Relaxed crystal structures

ScTi3Se8 (P-3m1), relaxed in r2SCAN:
{"group": "P-3m1", "cell": {"a": 7.253, "c": 6.12}, "sites": [["Sc", "1a", 0, 0, 0], ["Ti", "3e", 0.5, 0, 0], ["Se", "2d", "1/3", "2/3", 0.7558], ["Se", "6i", 0.1731, 0.8269, 0.2483]]}

BaTiSe3 (C2221), relaxed in r2SCAN:
{"group": "C222_1", "cell": {"a": 7.11, "b": 12.272, "c": 6.048}, "sites": [["Ba", "4b", 0, 0.1701, 0.25], ["Ti", "4a", 0.5439, 0, 0], ["Se", "4b", 0, 0.6656, 0.25], ["Se", "8c", 0.246, 0.0836, 0.7645]]}

BaSrTi2Se6 (C2), relaxed in r2SCAN:
{"group": "C2", "cell": {"a": 7.065, "b": 12.171, "c": 6.133, "beta": 99.6}, "sites": [["Ba", "2a", 0, 0.17, 0], ["Sr", "2b", 0, 0.8038, 0.5], ["Ti", "4c", 0.5381, -0.0091, 0.7582], ["Se", "2a", 0, 0.6602, 0], ["Se", "2b", 0, 0.3245, 0.5], ["Se", "4c", 0.2462, 0.0745, 0.4644], ["Se", "4c", 0.7595, 0.9111, 0.065]]}

K2NaTi3Se8 (R-3m), relaxed in r2SCAN:
{"group": "R-3m", "cell": {"a": 7.447, "c": 24.068}, "sites": [["K", "6c", 0, 0, 0.1616], ["Na", "3a", 0, 0, 0], ["Ti", "9e", 0.5, 0, 0], ["Se", "6c", 0, 0, 0.395], ["Se", "18h", 0.8203, 0.1797, 0.0625]]}
